Relaxed structures: YPt3As

In YPt3As, one Pt atom in 15 (8-fold site) was replaced by Ni, Ag or Au. All runs used one cell of 25 atoms, in which the atoms and the lattice relaxed.

YPt3As (I4mm), relaxed in PBEsol:
{"group": "I4mm", "cell": {"a": 3.995, "c": 11.235}, "sites": [["As", "2a", 0, 0, 0.6218], ["Pt", "2a", 0, 0, 0.4148], ["Pt", "4b", 0, 0.5, 0.2485], ["Y", "2a", 0, 0, 0.9953]]}

YPt3As (I4mm), relaxed in HSE06:
{"group": "I4mm", "cell": {"a": 4.01, "c": 11.272}, "sites": [["As", "2a", 0, 0, 0.6231], ["Pt", "2a", 0, 0, 0.4166], ["Pt", "4b", 0, 0.5, 0.2471], ["Y", "2a", 0, 0, 0.9949]]}

Ni substituting for Pt (8-fold site) in YPt3As (I4mm), 1 in 15, relaxed in r2SCAN:
25
Lattice="-5.9999 -2.0138 -5.607 -5.9999 -2.0138 5.607 -1.9996 6.0403 5.607" pbc="T T T"
Pt -8 -2.014 -2.832
Pt -5.958 -0.007 -2.843
Pt -6 2.013 -0.961
Pt -10.006 -2.014 -0.935
Y -8.013 0.022 -0.089
Y -11.974 -4.013 -0.013
Y -4.026 -0.014 -0.013
As -9.86 -2.022 1.406
As -6.14 -2.006 1.406
As -10.019 2.018 1.362
As -6 2.013 1.379
As -1.981 2.009 1.362
Ni -8 -2.014 2.793
Pt -9.993 -0.008 2.758
Pt -6.015 -0.005 2.788
Pt -8.012 2.001 2.8
Pt -3.988 2.026 2.8
Pt -5.985 4.031 2.788
Pt -8.01 -0.082 4.627
Pt -3.99 4.108 4.627
Pt -7.994 4.026 4.672
Y -9.986 1.99 5.518
Y -6 2.013 5.552
Pt -8.006 2.021 8.365
Pt -6.042 4.033 8.371

Ni substituting for Pt (8-fold site) in YPt3As (I4mm), 1 in 15, relaxed in PBEsol:
25
Lattice="-5.9514 -1.9977 -5.5898 -5.9514 -1.9977 5.5898 -1.9836 5.9927 5.5898" pbc="T T T"
Pt -7.935 -1.998 -2.817
Pt -5.912 -0.005 -2.83
Pt -5.951 1.997 -0.969
Pt -9.925 -2.001 -0.942
Pt -5.946 -1.994 -0.942
Y -7.949 0.022 -0.08
Y -11.875 -3.981 -0.005
Y -3.995 -0.015 -0.005
As -9.936 2.003 1.349
As -1.967 1.992 1.349
As -9.781 -2.004 1.393
As -6.089 -1.991 1.393
As -5.951 1.997 1.364
Ni -7.935 -1.998 2.788
Pt -9.909 -0.006 2.756
Pt -5.967 -0.005 2.784
Pt -7.944 1.987 2.799
Pt -3.958 2.008 2.799
Pt -5.935 4 2.784
Pt -7.944 -0.081 4.605
Pt -3.958 4.076 4.605
Y -9.905 1.975 5.51
Y -5.951 1.997 5.539
Pt -7.945 2.004 8.346
Pt -5.99 4 8.349

Ni substituting for Pt (8-fold site) in YPt3As (I4mm), 1 in 15, relaxed in HSE06:
25
Lattice="-5.9737 -2.0061 -5.6108 -5.9737 -2.0061 5.6108 -1.9912 6.0185 5.6108" pbc="T T T"
Pt -5.937 -0.004 -2.851
Pt -7.965 -2.006 -2.841
Pt -5.974 2.006 -0.95
Pt -9.963 -2.006 -0.928
Y -7.974 0.018 -0.079
Y -4.004 -0.014 -0.02
As -9.828 -2.011 1.408
As -6.102 -2.001 1.408
As -9.97 2.011 1.374
As -5.974 2.006 1.384
As -1.977 2.001 1.374
Ni -7.965 -2.006 2.772
Pt -9.946 -0.009 2.755
Pt -5.992 -0.009 2.778
Pt -7.972 1.999 2.789
Pt -3.976 2.013 2.789
Pt -5.956 4.021 2.778
Pt -7.973 -0.062 4.648
Pt -3.975 4.074 4.648
Pt -7.958 4.013 4.683
Y -9.947 1.989 5.532
Y -5.953 -1.992 5.591
Y -5.974 2.006 5.567
Pt -7.975 2.015 8.365
Pt -6.011 4.017 8.37

Ag substituting for Pt (8-fold site) in YPt3As (I4mm), 1 in 15, relaxed in r2SCAN:
25
Lattice="-6.0614 -2.0179 -5.6527 -6.0614 -2.0179 5.6527 -2.0179 6.046 5.6527" pbc="T T T"
Pt -8.082 -2.019 -2.858
Pt -6.04 -0.01 -2.848
Pt -10.126 -2.007 -0.992
Pt -6.06 2.013 -0.957
Y -8.065 -0.019 -0.096
Y -4.052 0.002 -0.01
As -10.113 -2.013 1.348
As -10.114 2.005 1.402
As -6.06 2.013 1.38
As -2.006 2.022 1.402
Pt -10.123 -0.017 2.804
Pt -6.057 0 2.773
Pt -8.091 1.979 2.781
Pt -4.028 2.048 2.781
Pt -6.062 4.027 2.773
Ag -8.082 -2.019 2.962
Pt -8.083 0.048 4.717
Pt -8.055 4.016 4.661
Pt -4.037 3.979 4.717
Y -14.129 2.006 5.643
Y -10.116 2.028 5.556
Y -6.06 2.013 5.61
As -8.068 4.021 7.001
Pt -8.058 2.026 8.457
Pt -6.079 4.037 8.458

Ag substituting for Pt (8-fold site) in YPt3As (I4mm), 1 in 15, relaxed in PBEsol:
25
Lattice="-6.0111 -2.0003 -5.6333 -6.0111 -2.0003 5.6333 -2.0023 5.9966 5.6333" pbc="T T T"
Pt -8.015 -2.001 -2.836
Pt -5.994 -0.008 -2.832
Pt -10.04 -1.99 -0.991
Pt -6.01 1.998 -0.965
Y -7.999 -0.018 -0.082
Y -4.015 0.002 -0.014
As -10.029 -1.996 1.342
As -10.029 1.994 1.384
As -6.01 1.998 1.365
As -1.991 2.002 1.384
Pt -10.033 -0.011 2.798
Pt -6.01 0.001 2.777
Pt -8.023 1.974 2.779
Pt -3.998 2.021 2.779
Pt -6.011 3.994 2.777
Ag -8.015 -2.001 2.929
Pt -7.992 3.985 4.642
Pt -8.016 0.046 4.687
Pt -4.005 3.949 4.687
Y -10.032 2.013 5.552
Y -6.01 1.998 5.605
As -8.003 3.991 6.975
Pt -7.998 2.007 8.432
Pt -6.027 4.003 8.435
Y -8.005 3.994 11.252

Ag substituting for Pt (8-fold site) in YPt3As (I4mm), 1 in 15, relaxed in HSE06:
25
Lattice="-6.0445 -2.0138 -5.6476 -6.0445 -2.0138 5.6476 -2.0112 6.0308 5.6476" pbc="T T T"
Pt -8.059 -2.015 -2.867
Pt -6.028 -0.01 -2.85
Pt -10.096 -2.004 -0.983
Pt -6.042 2.007 -0.945
Y -8.04 -0.021 -0.089
Y -4.041 0.001 -0.005
As -10.096 -2.009 1.352
As -10.082 1.997 1.408
As -6.042 2.007 1.387
As -2.002 2.017 1.408
Pt -10.1 -0.019 2.79
Pt -6.033 -0.001 2.759
Pt -8.068 1.971 2.771
Pt -4.017 2.044 2.771
Pt -6.052 4.016 2.759
Ag -8.059 -2.015 2.943
Pt -8.061 0.046 4.722
Pt -8.033 4.005 4.665
Pt -4.024 3.968 4.722
Y -14.088 2 5.643
Y -10.089 2.022 5.559
Y -6.042 2.007 5.603
As -8.034 4.01 6.999
Pt -8.029 2.02 8.437
Pt -6.056 4.025 8.445

Au substituting for Pt (8-fold site) in YPt3As (I4mm), 1 in 15, relaxed in r2SCAN:
25
Lattice="-6.0385 -2.0187 -5.6651 -6.0385 -2.0187 5.6651 -2.0123 6.0545 5.6651" pbc="T T T"
Pt -8.051 -2.019 -2.873
Pt -6.036 0.002 -2.85
Pt -10.084 -2.015 -0.992
Pt -6.038 2.018 -0.96
Y -8.035 -0.017 -0.085
Y -4.026 0.002 -0.039
As -10.097 -2.014 1.346
As -10.062 2.007 1.409
As -6.038 2.018 1.376
As -2.015 2.028 1.409
Pt -10.067 -0.015 2.802
Pt -6.044 -0.005 2.77
Pt -8.048 2.005 2.795
Pt -4.029 2.03 2.795
Pt -6.032 4.04 2.77
Au -8.051 -2.019 2.988
Pt -8.049 0.066 4.741
Pt -8.031 4.032 4.674
Pt -4.027 3.97 4.741
Y -10.08 2.034 5.581
Y -6.038 2.018 5.636
As -8.018 4.03 7.012
Pt -8.048 2.032 8.468
Pt -6.04 4.034 8.48
Y -8.051 4.033 11.291

Au substituting for Pt (8-fold site) in YPt3As (I4mm), 1 in 15, relaxed in PBEsol:
25
Lattice="-5.9974 -2.0008 -5.6429 -5.9974 -2.0008 5.6429 -1.999 6.002 5.6429" pbc="T T T"
Pt -7.997 -2.001 -2.848
Pt -5.997 0.001 -2.831
Pt -10.011 -1.995 -0.99
Pt -5.997 2.001 -0.965
Y -7.981 -0.015 -0.068
Y -3.997 0.003 -0.038
As -10.032 -1.995 1.339
As -9.995 1.994 1.389
As -5.997 2.001 1.363
As -1.999 2.007 1.389
Pt -9.998 -0.01 2.8
Pt -6.001 -0.004 2.775
Pt -7.994 1.993 2.788
Pt -4.001 2.008 2.788
Pt -5.994 4.005 2.775
Au -7.997 -2.001 2.939
Pt -7.995 0.058 4.705
Pt -4 3.943 4.705
Pt -7.981 3.996 4.653
Y -10.011 2.016 5.575
Y -5.997 2.001 5.616
As -7.96 3.996 6.982
Pt -7.994 2.011 8.443
Pt -5.997 4 8.454
Y -7.998 3.998 11.248

Au substituting for Pt (8-fold site) in YPt3As (I4mm), 1 in 15, relaxed in HSE06:
25
Lattice="-6.0231 -2.0096 -5.6636 -6.0231 -2.0096 5.6636 -2.0075 6.0284 5.6636" pbc="T T T"
Pt -8.031 -2.01 -2.88
Pt -6.025 0.003 -2.859
Pt -10.056 -2.006 -0.98
Pt -6.023 2.009 -0.948
Y -8.014 -0.016 -0.077
Y -4.016 0.002 -0.031
As -10.081 -2.005 1.353
As -10.035 1.998 1.413
As -6.023 2.009 1.383
As -2.011 2.02 1.413
Pt -10.043 -0.014 2.795
Pt -6.025 -0.004 2.765
Pt -8.028 1.997 2.785
Pt -4.018 2.022 2.785
Pt -6.021 4.023 2.765
Au -8.031 -2.01 2.954
Pt -8.029 0.056 4.747
Pt -8.014 4.015 4.684
Pt -4.017 3.963 4.747
Y -10.055 2.025 5.586
Y -6.023 2.009 5.627
As -7.988 4.013 7.016
Pt -8.026 2.023 8.458
Pt -6.021 4.016 8.469
Y -8.03 4.016 11.296
